Relaxed structures: amorphous SiO2/HfO2 with an oxide layer of 75% Ba and 25% Ac

Each slab has the added oxide between SiO2 below and HfO2 above. Learned potentials melted, quenched and relaxed it. DFT then relaxed only its middle, for up to 12 steps.

A slab (Ac2Ba6Hf24O105Si24), relaxed in r2SCAN:
161
Lattice="10.5 0 0 0 10.5 0 0 0 30" pbc="T T F"
O 0.8 4.905 5.339
O 2.121 7.28 5.323
O 3.674 9.359 5.628
O 4.831 1.484 5.732
O 0.813 2.128 5.684
O 10.127 7.461 5.694
O 3.021 3.514 5.8
Si 0.868 6.426 5.906
O 6.137 9.443 5.963
Si 1.425 3.586 6.087
O 0.05 10.174 6.097
Si 4.831 10.38 6.206
Si 3.241 7.932 6.295
Si 4.372 2.923 6.488
O 5.405 4.219 6.473
O 4.287 6.705 6.479
Si 9.913 8.779 6.647
O 6.742 6.724 6.715
Si 0.687 0.964 6.834
O 8.355 8.876 6.877
Si 6.857 8.357 6.959
Si 5.452 5.758 7.086
O 1.055 6.288 7.525
O 2.126 0.716 7.577
O 1.073 3.748 7.663
O 2.691 8.242 7.812
O 4.603 10.493 7.799
O 4.023 2.496 8.031
O 10.264 1.556 8.058
O 0.096 8.623 8.11
Si 3.498 0.993 8.429
Si 1.317 7.613 8.415
O 6.269 8.581 8.445
O 5.309 5.519 8.693
Si 0.381 2.865 8.817
O 9.743 3.447 9.784
O 1.627 2.63 9.878
O 3.52 0.993 10.036
O 1.414 7.45 10.009
Si 6.164 8.777 10.034
Si 4.772 5.089 10.175
O 4.217 3.572 10.436
O 7.331 7.701 10.429
O 8.773 5.619 10.534
O 6.781 10.212 10.529
Si 3.052 2.45 10.633
O 3.474 5.951 10.617
O 4.802 8.487 10.777
O 0.916 5.107 10.928
Si 9.881 4.541 11.002
O 6.09 5.373 11.112
Si 1.963 6.33 11.063
Si 7.448 6.294 11.125
Si 7.517 10.392 11.947
O 9.088 10.463 11.871
O 2.767 2.281 12.218
O 9.634 4.001 12.48
O 6.945 1.298 12.63
O 1.974 6.922 12.561
O 7.826 6.664 12.667
Ac 3.942 8.487 13.012
O 6.956 9.173 12.971
O 2.098 10.303 12.955
Ba 10.318 8.593 13.093
Ba 10.371 1.712 13.16
Si 2.925 1.109 13.375
O 4.516 0.634 13.468
Si 7.083 7.715 13.739
Si 5.892 1.425 13.847
O 5.63 7.123 14.096
O 5.567 2.984 14.173
Ba 7.815 4.732 14.483
O 2.405 1.781 14.711
O 9.161 10.409 14.78
O 8.107 7.575 14.966
O 6.606 0.727 15.148
Ba 1.321 5.494 15.182
O 8.764 2.447 15.313
O 0.888 8.166 15.398
Si 8.2 0.915 15.535
O 3.436 4.122 15.598
Si 4.937 3.521 15.655
O 3.832 8.786 15.744
O 6.003 4.542 16.219
O 4.701 2.125 16.477
O 0.81 3.181 16.484
Hf 2.608 2.291 16.699
Hf 2.198 8.784 16.699
O 9.086 4.871 16.903
Ba 5.226 6.828 16.928
Ba 9.137 8.742 16.933
O 1.84 0.369 16.964
O 8.242 0.856 17.163
Hf 9.502 2.813 17.241
O 2.203 6.72 17.311
Ac 5.55 0.279 18.001
O 3.111 3.808 18.449
O 6.833 8.659 18.35
O 3.411 1.39 18.637
O 7.958 3.311 18.6
O 0.578 9.21 18.556
O 3.343 9.244 18.597
O 0.054 1.784 18.829
Hf 8.822 5.281 18.856
O 0.282 4.608 18.953
Hf 2.278 5.586 18.952
Hf 1.728 0.335 19.087
O 9.343 7.181 19.224
O 4.042 6.509 19.371
O 7.096 6.008 19.651
O 5.686 1.813 19.896
Hf 3.667 2.798 20.16
Hf 7.22 7.981 20.15
Hf 0.383 3.115 20.334
Hf 6.898 3.294 20.325
O 1.669 6.986 20.303
Hf 3.543 8.162 20.277
Hf 0.135 8.287 20.278
O 1.912 1.74 20.602
O 5.416 8.957 20.689
O 8.939 4.061 20.775
O 2.061 4.241 20.778
O 5.215 4.178 20.773
O 8.816 9.204 20.781
O 1.858 9.527 20.789
O 0.128 2.925 22.419
O 3.629 2.928 22.415
O 7.126 2.93 22.417
O 0.127 8.174 22.43
O 3.628 8.176 22.431
O 7.127 8.178 22.431
O 0.129 0.197 22.624
O 3.629 0.202 22.619
O 7.131 0.203 22.621
O 0.131 5.452 22.617
O 3.628 5.455 22.616
O 7.134 5.454 22.621
Hf 1.879 4.34 22.901
Hf 5.38 4.342 22.901
Hf 8.881 4.34 22.905
Hf 1.88 9.588 22.915
Hf 5.379 9.59 22.915
Hf 8.878 9.588 22.917
Hf 0.13 1.674 24.003
Hf 3.63 1.679 24.001
Hf 7.13 1.678 24.002
Hf 0.131 6.92 24.011
Hf 3.63 6.921 24.011
Hf 7.131 6.923 24.012
O 1.88 0.53 24.433
O 5.38 0.531 24.431
O 8.88 0.529 24.436
O 1.882 2.969 24.372
O 5.376 2.97 24.372
O 8.875 2.967 24.374
O 1.879 5.774 24.432
O 5.379 5.775 24.43
O 8.885 5.774 24.435
O 1.88 8.216 24.387
O 5.378 8.216 24.387
O 8.875 8.214 24.388

A slab (Ac2Ba6Hf24O105Si24), relaxed in r2SCAN:
161
Lattice="10.5 0 0 0 10.5 0 0 0 30" pbc="T T F"
O 8.537 1.519 5.394
O 7.627 9.33 5.431
O 7.318 6.586 5.496
O 9.685 7.836 5.626
O 0.241 3.421 5.737
O 8.149 4.062 5.669
O 1.026 5.926 5.9
O 5.529 4.662 6.041
Si 7.677 0.293 6.125
Si 9.214 2.897 6.053
Si 8.112 7.9 6.061
Si 7.079 5.138 6.231
O 2.837 4.144 6.288
Si 1.261 4.443 6.538
Si 0.442 7.311 6.479
O 6.146 0.677 6.558
O 1.574 8.473 6.745
Si 4.309 4.074 6.967
O 4.557 2.524 7.279
O 8.451 0.153 7.543
O 9.367 2.627 7.651
O 7.882 7.853 7.681
O 7.405 5.312 7.822
Si 5.653 1.527 7.878
O 10.353 6.924 7.93
O 3.285 7.091 8.043
Si 2.449 8.462 8.128
O 0.984 4.418 8.158
Si 8.473 1.536 8.411
O 4.376 4.827 8.401
O 2.067 1.734 8.487
O 7.002 2.208 8.481
O 3.362 9.729 8.476
Si 7.291 6.694 8.671
O 5.745 7.101 8.819
Si 4.351 6.326 8.977
O 4.837 0.967 9.145
Si 3.211 0.72 9.189
Si 1.52 3.186 9.16
Si 0.072 7.616 9.389
O 1.507 8.369 9.433
O 9.593 8.88 9.598
O 8.704 0.886 9.896
O 2.801 3.565 10.083
O 7.973 6.633 10.092
O 0.308 2.975 10.242
O 4.03 6.298 10.565
O 0.119 6.539 10.562
Si 8.916 9.924 10.605
O 2.904 1.004 10.792
O 7.632 9.055 11.199
Si 3.184 2.624 11.381
Si 7.602 7.416 11.492
O 4.212 8.669 11.716
O 9.898 10.248 11.846
Si 0.362 3.209 11.857
O 4.601 2.706 12.006
O 6.19 6.922 12.024
Si 4.513 7.112 11.958
Si 10.328 6.328 12.156
O 10.35 4.68 12.32
O 1.896 2.957 12.388
O 8.798 6.847 12.421
Ba 5.389 0.326 12.5
O 9.867 2.246 12.642
Ba 1.913 9.291 12.595
Si 9.383 0.741 13.111
O 0.875 7.006 13.108
O 7.8 0.827 13.177
O 3.94 6.499 13.317
Ba 7.551 3.911 13.446
O 3.308 10.454 14.349
O 10.128 0.202 14.387
Ba 2.11 5.086 14.478
O 5.621 4.144 14.938
O 7.596 7.444 14.889
O 5.527 1.113 15.443
Si 4.294 0.027 15.647
O 9.573 5.641 15.58
O 7.943 2.993 15.717
Ba 7.601 10.01 15.664
Ac 5.468 6.505 15.913
Si 8.764 6.991 15.91
O 4.983 9.07 15.877
Ba 1.085 10.068 16.341
Hf 6.119 2.933 16.375
O 9.593 8.297 16.477
O 3.408 5.149 16.612
O 3.406 0.673 16.873
O 7.876 6.741 17.353
O 6.022 4.572 17.558
Ac 8.93 4.365 17.745
O 7.53 2.294 18.308
O 4.962 2.5 18.358
Hf 3.965 4.568 18.39
O 7.684 9.832 18.434
O 10.295 2.338 18.462
O 5.02 6.58 18.538
O 2.305 9.312 18.509
O 10.256 6.432 18.554
Hf 9.034 8.063 18.609
O 10.196 9.839 18.592
O 4.84 9.692 18.816
Hf 3.712 0.956 18.867
O 2.573 3.105 18.952
Hf 8.87 0.931 19.059
O 2.631 6.006 19.17
Hf 3.61 7.933 19.228
Hf 6.345 2.74 19.987
O 7.522 4.521 19.973
O 7.475 7.801 19.952
Hf 1.002 2.619 20.058
Hf 6.317 6.117 20.096
Hf 0.935 6.324 20.146
Hf 1.07 9.663 20.14
Hf 6.366 9.679 20.085
O 2.195 0.877 20.19
O 4.962 4.461 20.442
O 7.482 0.97 20.49
O 4.983 1.064 20.535
O 0.164 4.448 20.512
O 10.157 8.046 20.529
O 10.209 0.947 20.639
O 2.213 8.009 20.665
O 5.033 7.971 20.672
O 0.91 2.718 22.248
O 6.158 2.723 22.227
O 6.156 6.227 22.23
O 0.91 9.725 22.25
O 6.155 9.734 22.226
O 0.909 6.223 22.251
O 3.629 2.725 22.431
O 8.883 2.72 22.436
O 3.626 6.227 22.428
O 8.883 6.223 22.438
O 3.627 9.726 22.429
O 8.883 9.722 22.433
Hf 4.746 0.976 22.71
Hf 10.001 0.971 22.73
Hf 4.745 4.476 22.711
Hf 9.998 4.471 22.733
Hf 4.744 7.978 22.709
Hf 9.999 7.974 22.733
Hf 2.165 2.722 23.83
Hf 7.406 2.721 23.816
Hf 2.165 6.224 23.831
Hf 7.406 6.224 23.817
Hf 2.165 9.724 23.831
Hf 7.406 9.725 23.815
O 0.87 0.976 24.207
O 3.314 0.973 24.248
O 6.114 0.98 24.187
O 8.556 0.97 24.249
O 0.868 4.473 24.207
O 3.312 4.475 24.245
O 6.113 4.478 24.184
O 8.552 4.471 24.248
O 0.869 7.975 24.207
O 3.313 7.974 24.247
O 6.114 7.983 24.18
O 8.553 7.974 24.25

A slab (Ac2Ba6Hf24O105Si24), relaxed in r2SCAN:
161
Lattice="10.5 0 0 0 10.5 0 0 0 30" pbc="T T F"
O 0.289 7.352 5.385
O 8.168 8.371 5.383
O 7.539 0.433 5.543
O 5.524 9.154 5.514
O 8.546 5.795 5.592
O 2.95 8.216 5.59
O 7.878 3.098 5.918
Si 9.219 7.242 5.918
Si 7.068 9.426 5.985
O 3.415 0.221 6.245
Si 4.06 9.236 6.244
O 9.895 1.526 6.312
O 10.325 4.081 6.29
Si 1.636 7.568 6.311
Si 8.265 1.59 6.42
O 1.94 2.366 6.438
Si 8.732 4.411 6.411
Si 0.412 2.685 6.854
O 2.099 6.208 7.084
Si 2.875 1.327 7.289
O 9.375 7.399 7.535
O 1.203 8.597 7.501
O 7.112 9.356 7.617
O 4.313 8.902 7.795
O 4.19 2.051 7.935
O 7.849 1.303 7.999
O 8.316 4.594 7.955
O 9.588 9.929 8.248
Si 10.303 8.498 8.298
O 1.874 0.763 8.479
O 0.317 2.795 8.483
O 5.764 4.244 8.484
O 3.12 4.274 8.509
Si 2.657 5.803 8.558
Si 8.041 10.284 8.584
Si 4.426 3.384 8.837
O 3.954 6.67 9.014
Si 7.229 4.52 9.127
Si 4.354 8.198 9.231
Si 1.018 1.733 9.501
O 1.491 5.969 9.689
O 0.048 8.159 9.838
O 7.41 5.959 9.873
O 5.82 8.28 9.853
O 7.657 10.048 10.134
O 7.522 3.419 10.272
O 3.3 8.742 10.342
O 2.116 2.452 10.433
O 4.557 3.138 10.439
O 10.47 1.088 10.555
Si 0.622 6.901 10.674
Si 6.757 8.961 10.958
Si 3.439 2.373 11.331
O 9.784 6.227 11.267
Si 8.164 6.309 11.259
O 3.98 0.904 11.631
O 7.674 7.804 11.661
Si 3.13 8.018 11.808
Si 7.725 3.456 11.89
O 1.535 7.537 11.881
Si 10.082 1.452 12.128
O 5.879 9.672 12.107
O 9.17 2.8 12.171
O 4.151 6.913 12.24
O 7.754 5.109 12.31
O 3.17 3.152 12.726
Si 4.537 10.387 12.746
O 6.587 2.835 12.79
O 9.355 0.256 12.891
O 0.964 1.796 12.948
O 0.873 4.523 12.921
O 3.271 9.275 12.885
Ba 5.048 4.892 13.339
Si 1.644 3.233 13.44
Ba 0.458 9.125 13.954
O 4.915 0.315 14.212
Ba 7.435 1.114 14.547
Ac 10.22 5.237 14.89
O 9.217 7.593 14.884
O 1.764 3.342 15.03
Ba 4.422 8.407 15.331
O 8.717 3.155 15.54
O 4.792 5.754 15.724
O 1.767 6.895 15.798
O 6.612 7.872 16.469
O 0.097 9.064 16.641
O 8.198 5.781 16.675
Hf 8.584 8.029 16.679
Ba 2.884 4.377 17.047
Hf 6.176 5.959 17.062
O 8.078 10.068 17.236
Hf 8.386 3.77 17.334
O 10.471 4.496 17.399
Hf 1.604 8.002 17.397
O 6.417 3.976 17.52
O 3.139 9.259 17.458
Ac 0.014 0.328 18.287
O 5.393 1.227 18.433
O 8.688 2.012 18.52
O 9.339 7.213 18.546
O 2.229 1.281 18.692
O 1.757 6.423 18.738
O 5.349 6.439 18.786
Hf 7.161 0.363 18.919
Hf 3.879 0.1 19.086
Hf 10.421 5.391 19.147
O 1.002 8.891 19.344
O 5.889 9.399 19.415
O 3.142 3.831 19.524
O 8.581 4.467 19.505
O 8.715 9.786 19.864
Ba 5.538 3.716 20.078
O 0.442 3.855 20.298
Hf 5.332 7.697 20.313
O 3.59 8.937 20.274
Hf 2.086 2.495 20.352
Hf 8.967 7.97 20.395
Hf 9.112 2.715 20.457
Hf 2.079 7.619 20.453
O 7.387 1.576 20.748
O 0.161 1.393 20.772
O 7.255 7.027 20.833
O 3.681 1.26 20.85
O 3.744 6.508 20.95
O 0.144 6.739 20.887
O 1.991 2.638 22.532
O 5.488 2.635 22.531
O 8.991 2.633 22.531
O 1.984 7.886 22.527
O 5.49 7.884 22.529
O 8.993 7.883 22.529
O 1.991 0.112 22.723
O 5.49 0.108 22.721
O 8.99 0.107 22.72
O 1.989 5.36 22.722
O 5.491 5.358 22.722
O 8.99 5.355 22.718
Hf 0.241 1.228 23.014
Hf 3.741 1.229 23.015
Hf 7.241 1.226 23.013
Hf 0.239 6.477 23.011
Hf 3.74 6.476 23.01
Hf 7.242 6.475 23.011
Hf 1.989 3.892 24.115
Hf 5.49 3.89 24.114
Hf 8.99 3.891 24.113
Hf 1.988 9.14 24.111
Hf 5.489 9.141 24.11
Hf 8.99 9.14 24.112
O 0.24 2.6 24.486
O 3.741 2.601 24.487
O 7.24 2.599 24.483
O 0.238 5.042 24.54
O 3.739 5.042 24.54
O 7.242 5.041 24.541
O 0.239 7.849 24.485
O 7.242 7.849 24.481
O 3.736 7.851 24.478
O 0.239 10.291 24.541
O 3.74 10.291 24.54
O 7.239 10.29 24.54

A slab (Ac2Ba6Hf24O105Si24), relaxed in r2SCAN:
161
Lattice="10.5 0 0 0 10.5 0 0 0 30" pbc="T T F"
O 8.62 4.161 5.355
O 5.714 4.137 5.547
O 0.747 5.16 5.513
O 2.702 7.331 5.64
O 5.277 7.773 5.826
O 3.892 2.138 5.974
Si 7.195 4.681 6.025
O 7.341 6.293 5.964
Si 10.064 4.243 6.174
Si 2.022 5.938 6.229
O 3.81 9.864 6.152
O 3.202 4.806 6.263
Si 4.367 3.67 6.397
Si 3.845 8.242 6.394
O 0.061 2.708 6.523
O 7.486 8.92 6.612
Si 6.628 7.547 6.68
O 9.301 0.423 6.793
Si 3.911 0.792 6.933
Si 8.727 9.537 7.444
O 9.757 8.275 7.526
Si 9.943 1.676 7.648
O 7.202 4.192 7.563
O 9.688 4.899 7.625
O 1.394 6.51 7.612
O 2.667 0.768 7.943
O 5.21 1.019 7.928
O 4.679 3.568 7.987
O 3.847 7.892 7.998
O 6.277 7.185 8.247
Si 0.535 7.675 8.332
Si 8.517 4.153 8.482
O 8.979 2.593 8.599
O 1.433 8.998 8.576
O 0.371 0.977 8.779
Si 5.148 2.332 8.915
O 8.257 10.079 8.894
Si 1.675 0.043 8.98
Si 4.896 7.31 9.105
O 4.507 5.796 9.609
O 6.477 2.728 9.703
O 0.229 7.111 9.855
O 3.978 2.237 10.042
O 8.494 4.556 10.069
O 4.868 8.223 10.405
Si 7.791 9.897 10.438
O 2.19 0.166 10.509
O 6.642 0.458 10.834
O 7.141 8.474 10.794
O 2.597 6.815 11.024
Si 6.713 2.021 11.148
O 0.182 3.262 11.126
Si 3.906 5.893 11.107
Si 1.081 7.224 11.306
Si 9.163 3.613 11.363
O 9.087 10.062 11.37
Si 3.991 2.795 11.541
O 8.171 2.353 11.645
Ba 8.618 6.669 11.603
O 3.557 4.378 11.703
O 0.733 8.72 11.806
Si 5.828 8.074 11.889
Si 2.092 0.527 12.074
O 5.494 2.548 12.118
O 4.997 6.52 12.114
O 2.81 2.013 12.347
O 0.539 6.237 12.429
Si 10.178 9.76 12.536
O 0.577 0.647 12.646
O 5.285 9.461 12.569
O 9.035 4.465 12.733
O 6.867 7.585 13.143
O 2.803 9.991 13.064
Ac 1.058 3.989 13.23
Si 4.23 9.695 13.776
O 9.552 9.215 13.881
O 4.73 0.534 14.558
Ba 5.068 5.803 14.679
O 4.247 8.416 14.716
Ba 7.178 9.508 14.961
Ba 9.192 6.283 15.137
O 2.49 5.535 15.152
O 10.484 4.049 15.457
O 5.289 3.248 15.669
O 2.347 2.74 15.93
Hf 4.019 1.731 16.019
O 7.053 5.156 16.226
Hf 1.531 4.521 16.488
O 7.821 7.744 16.632
Ba 2.76 8.085 16.686
O 3.139 0.177 16.921
O 7.508 1.733 17.247
Hf 6.49 3.487 17.217
O 0.568 6.345 17.188
Ba 10.068 1.228 17.524
O 5.056 7.161 17.688
Hf 6.905 6.529 17.817
O 4.898 1.859 17.969
O 5.319 4.562 18.487
O 8.135 4.685 18.515
O 1.49 4.319 18.586
O 8.307 10.084 18.581
O 1.428 10.312 18.733
O 5.039 9.891 18.819
Hf 3.384 0.524 18.892
Hf 6.636 0.658 18.876
Hf 0.635 6.207 19.139
O 2.186 7.412 19.447
O 7.152 7.473 19.643
O 10.096 2.526 19.819
O 10.089 7.775 19.766
O 6.772 2.432 19.875
O 3.092 2.275 19.967
Ac 4.732 7.769 20.131
Hf 4.89 3.704 20.19
Hf 8.369 3.746 20.199
Hf 8.409 8.948 20.224
Hf 1.369 3.327 20.316
Hf 1.212 9.107 20.262
O 3.243 4.815 20.747
O 10.3 4.956 20.669
O 3.092 9.91 20.689
O 6.837 10.185 20.745
O 6.583 4.801 20.824
O 10.087 10.122 20.829
O 1.415 3.64 22.387
O 4.913 3.646 22.384
O 8.421 3.64 22.387
O 1.418 8.889 22.395
O 4.917 8.894 22.392
O 8.426 8.889 22.395
O 1.413 0.917 22.59
O 4.915 0.919 22.584
O 8.418 0.916 22.589
O 1.416 6.168 22.588
O 4.918 6.172 22.58
O 8.418 6.169 22.584
Hf 3.167 5.057 22.868
Hf 6.666 5.059 22.867
Hf 10.167 5.055 22.872
Hf 3.164 10.306 22.877
Hf 6.665 10.307 22.876
Hf 10.167 10.304 22.881
Hf 1.414 2.395 23.975
Hf 4.914 2.395 23.969
Hf 8.416 2.392 23.973
Hf 1.417 7.641 23.979
Hf 4.919 7.642 23.974
Hf 8.42 7.639 23.978
O 3.164 3.69 24.343
O 6.663 3.689 24.339
O 10.165 3.688 24.348
O 6.668 8.938 24.348
O 3.165 1.249 24.399
O 6.663 1.249 24.397
O 10.164 1.247 24.403
O 3.171 6.495 24.396
O 6.667 6.495 24.395
O 10.166 6.494 24.4
O 3.166 8.938 24.351
O 10.17 8.936 24.357

A slab (Ac2Ba6Hf24O105Si24), relaxed in r2SCAN:
161
Lattice="10.5 0 0 0 10.5 0 0 0 30" pbc="T T F"
O 3.919 6.022 5.446
O 6.755 5.609 5.456
O 9.316 6.219 5.463
O 10.026 8.776 5.463
O 8.464 3.611 5.63
O 1.366 6.71 5.629
O 8.96 0.891 5.845
Si 8.218 5.173 6.029
Si 10.4 7.28 6.03
O 2.693 2.35 6.143
Si 5.292 5.45 6.13
O 5.055 3.831 6.197
O 0.951 0.298 6.31
Si 9.948 10.167 6.313
Si 8.991 2.382 6.55
Si 2.692 6.386 6.481
O 4.995 1.237 6.838
Si 4.161 2.634 6.815
O 0.071 2.704 6.822
Si 1.38 1.749 6.909
O 3.12 7.67 7.375
O 5.299 9.043 7.449
O 5.401 6.365 7.497
O 2.547 5.173 7.574
O 8.339 5.241 7.649
O 10.437 7.407 7.661
O 9.418 9.768 7.811
O 8.08 2.36 7.903
Si 5.199 0.071 7.964
Si 4.609 7.704 8.032
O 3.86 3.095 8.337
O 1.715 1.569 8.472
O 6.625 0.3 8.671
Si 9.597 8.398 8.661
O 3.906 0.121 8.942
Si 3.162 4.442 8.901
O 8.208 7.57 8.93
Si 8.342 5.941 9.089
Si 7.415 1.699 9.243
Si 2.446 0.529 9.476
O 4.341 5.186 9.694
O 4.496 7.719 9.679
O 1.867 9.511 9.712
O 6.28 2.568 9.937
O 1.898 4.281 9.893
O 9.727 5.571 9.874
O 7.117 5.759 10.149
O 9.98 8.963 10.12
O 8.221 1.087 10.512
Si 4.211 6.417 10.72
Si 0.905 8.889 10.864
O 2.569 1.19 10.955
Hf 0.832 5.447 11.072
Ac 6.008 10.47 11.227
Si 6.953 6.838 11.422
O 7.186 8.415 11.398
O 2.847 6.288 11.533
O 0.754 7.463 11.568
O 5.393 6.514 11.84
Ba 7.554 3.442 12.021
O 1.146 9.864 12.17
Si 1.789 0.876 12.353
O 0.017 4.288 12.444
O 8.034 6.204 12.444
O 0.541 1.802 12.661
O 5.369 1.686 12.904
Ba 9.294 8.9 13.276
O 4.858 9.679 13.461
O 2.835 0.862 13.578
Si 0.281 3.151 13.606
Si 4.479 0.726 13.846
Si 7.999 6.153 14.13
Ba 3.037 7.632 14.247
O 9.37 2.739 14.391
O 7.169 4.822 14.365
O 9.621 6.263 14.371
O 8.032 0.458 14.531
O 1.471 3.458 14.571
O 7.367 7.582 14.56
O 4.698 0.992 15.417
Si 8.96 1.47 15.4
O 0.519 8.361 15.397
Ac 6.41 9.449 15.745
O 10.342 0.69 15.818
Ba 5.881 3.332 15.775
Hf 10.457 6.588 16.176
Ba 2.292 1.927 16.323
O 1.758 5.784 16.304
O 4.418 8.012 16.32
O 8.142 1.977 16.749
O 8.666 5.886 16.713
O 3.74 4.067 16.949
Hf 0.145 9.558 17.03
O 8.649 9.023 17.222
Si 2.593 5.051 17.502
O 2.188 9.825 17.496
O 0.315 7.62 18.021
Hf 4.466 7.844 18.237
O 5.901 9.559 18.169
Hf 7.772 5.471 18.309
O 6.553 3.842 18.353
O 1.604 4.034 18.385
O 6.311 6.975 18.444
O 3.308 6.176 18.476
O 0.271 0.409 18.631
O 9.174 4.03 18.792
Hf 7.86 2.337 18.865
Hf 7.683 8.604 19.002
O 7.936 0.302 19.189
O 3.89 1.222 19.199
Hf 2.323 10.468 19.353
O 8.68 6.682 19.581
O 3.853 9.175 19.715
Ba 4.252 3.671 19.788
Hf 5.492 0.12 19.929
Hf 0.302 3.65 19.966
Hf 0.075 7.366 20.028
Hf 9.754 0.306 20.296
O 9.203 8.895 20.329
O 6.371 1.969 20.366
O 9.215 2.233 20.381
O 1.381 1.946 20.496
O 0.921 5.535 20.519
O 1.225 9.098 20.509
O 6.524 9.024 20.621
O 0.039 0.276 22.179
O 5.289 0.271 22.181
O 0.042 3.777 22.18
O 5.293 3.772 22.182
O 0.046 7.269 22.182
O 5.295 7.277 22.184
O 2.564 0.271 22.375
O 7.813 0.272 22.378
O 2.568 3.772 22.377
O 7.817 3.773 22.376
O 2.572 7.271 22.375
O 7.82 7.27 22.377
Hf 1.45 2.022 22.662
Hf 6.699 2.022 22.665
Hf 1.452 5.522 22.666
Hf 6.703 5.521 22.666
Hf 1.452 9.019 22.662
Hf 6.7 9.02 22.666
Hf 4.035 0.27 23.764
Hf 9.284 0.272 23.763
Hf 4.035 3.769 23.765
Hf 9.287 3.772 23.765
Hf 4.038 7.27 23.767
Hf 9.289 7.27 23.766
O 0.077 2.024 24.131
O 5.326 2.021 24.134
O 0.081 5.521 24.137
O 5.33 5.519 24.135
O 0.079 9.023 24.13
O 5.33 9.022 24.139
O 2.886 2.019 24.191
O 8.136 2.023 24.192
O 2.889 5.521 24.195
O 8.14 5.521 24.194
O 2.888 9.019 24.191
O 8.139 9.02 24.192

A slab (Ac2Ba6Hf24O105Si24), relaxed in r2SCAN:
161
Lattice="10.5 0 0 0 10.5 0 0 0 30" pbc="T T F"
O 10.09 9.16 5.307
O 9.346 1.275 5.391
O 10.116 6.56 5.377
O 9.196 4.045 5.523
O 2.081 8.043 5.617
Si 0.441 7.893 5.888
O 7.469 5.895 6.057
Si 9.2 10.285 6.083
Si 9.087 5.543 6.168
O 4.703 9.292 6.207
O 7.614 9.796 6.179
Si 9.341 2.633 6.312
O 5.853 1.203 6.373
O 4.55 5.86 6.364
Si 3.198 8.731 6.689
Si 6.062 10.117 6.719
O 5.995 3.833 6.834
Si 6.083 5.442 6.83
O 0.166 2.857 7.214
Si 6.465 2.39 7.317
O 8.076 2.392 7.292
O 2.293 9.936 7.283
O 0.282 7.858 7.53
O 10.027 10.475 7.488
O 1.754 5.787 7.632
Si 3.392 6.002 7.565
O 9.614 5.577 7.745
O 3.493 7.612 7.842
Si 1.002 10.329 8.183
O 6.267 6.156 8.274
Si 0.398 6.431 8.341
O 6.15 9.936 8.335
O 3.85 4.76 8.535
O 1.461 1.271 8.764
O 6.029 2.026 8.834
Si 0.568 2.601 8.756
O 1.506 3.754 9.445
Si 6.222 0.545 9.493
O 0.839 9.527 9.609
O 9.722 2.503 9.708
Si 3.147 3.871 9.732
Si 6.842 6.106 9.789
O 0.435 6.596 9.912
O 7.755 0.571 10.013
O 3.697 2.487 10.185
O 8.422 6.049 10.164
O 6.158 4.773 10.429
O 5.21 0.01 10.615
O 6.252 7.369 10.613
Si 8.811 1.569 10.687
O 9.312 8.424 10.919
Si 9.648 6.805 10.967
Si 10.496 9.543 11.009
O 3.508 4.843 11.101
O 9.896 0.548 11.344
Si 5.069 4.693 11.606
O 7.988 2.442 11.807
Ba 2.046 1.676 12.019
Si 5.095 10.215 12.21
O 10.262 6.352 12.348
Si 6.287 7.313 12.255
O 0.88 9.277 12.309
O 5.549 3.442 12.522
O 5.173 6.056 12.567
Ba 2.672 7.501 12.569
O 5.582 8.716 12.637
O 3.614 10.241 12.745
O 6.096 0.818 12.831
Si 6.713 2.305 12.879
O 7.619 6.983 12.985
O 0.782 3.279 13.878
Ba 9.13 4.588 13.973
Ba 9.343 8.63 14.116
O 7.223 2.619 14.347
O 3.288 2.678 14.279
Si 1.934 3.229 14.992
Ba 5.039 4.649 15.161
O 8.942 0.311 15.45
Ba 3.573 0.378 15.448
O 3.888 7.36 15.503
O 5.986 10.254 15.632
O 9.92 6.374 15.691
O 1.12 9.602 15.843
O 2.287 4.521 15.939
O 7.169 6.128 16.019
Hf 7.192 1.281 16.124
O 1.536 2.071 16.172
Hf 0.018 0.56 16.577
O 5.694 2.638 16.674
Si 8.61 6.522 16.657
Ac 1.825 7.005 16.685
O 8.704 2.64 16.753
Ac 5.76 8.193 16.912
O 8.521 8.155 16.933
O 7.189 0.353 18.011
O 3.603 1.59 18.145
Hf 1.978 3.013 18.143
O 8.838 5.78 18.116
O 0.232 1.944 18.247
O 10.256 10.06 18.326
O 0.502 4.445 18.433
Hf 5.316 3.235 18.503
Hf 9.103 3.456 18.466
O 3.625 4.365 18.467
O 3.648 7.246 18.497
O 7.094 4.096 18.668
O 0.385 7.482 18.73
Hf 9.043 8.454 18.917
O 6.946 7.588 19.001
O 8.783 1.956 19.847
Hf 7.095 0.707 19.948
Hf 0.155 0.797 19.923
Hf 0.069 5.906 19.906
Hf 3.683 5.903 19.874
Hf 7.369 5.875 19.882
Hf 3.606 0.758 20.014
O 5.492 2.043 20.035
O 1.954 2.172 20.018
O 5.447 5.079 20.349
O 9.011 4.615 20.413
O 8.986 7.145 20.431
O 8.839 9.942 20.407
O 1.938 10.12 20.368
O 5.324 10.057 20.375
O 1.923 5.226 20.459
O 0.167 0.738 22.074
O 3.679 0.733 22.079
O 7.178 0.738 22.076
O 0.162 5.986 22.072
O 3.678 5.983 22.073
O 7.166 5.988 22.074
O 0.167 3.462 22.265
O 3.67 3.457 22.263
O 7.168 3.461 22.267
O 0.173 8.712 22.261
O 3.675 8.71 22.266
O 7.174 8.711 22.271
Hf 1.919 4.576 22.552
Hf 5.419 4.58 22.557
Hf 8.917 4.58 22.555
Hf 1.924 9.829 22.558
Hf 5.426 9.828 22.561
Hf 8.923 9.832 22.558
Hf 0.168 1.996 23.657
Hf 3.671 1.995 23.658
Hf 7.17 1.995 23.658
Hf 0.17 7.246 23.651
Hf 3.672 7.242 23.655
Hf 7.172 7.243 23.659
O 1.921 0.704 24.025
O 5.427 0.705 24.029
O 8.924 0.704 24.032
O 1.92 5.953 24.017
O 5.421 5.953 24.031
O 8.917 5.954 24.027
O 1.919 3.144 24.083
O 5.416 3.146 24.087
O 8.918 3.147 24.085
O 1.921 8.393 24.083
O 5.421 8.395 24.088
O 8.926 8.396 24.085
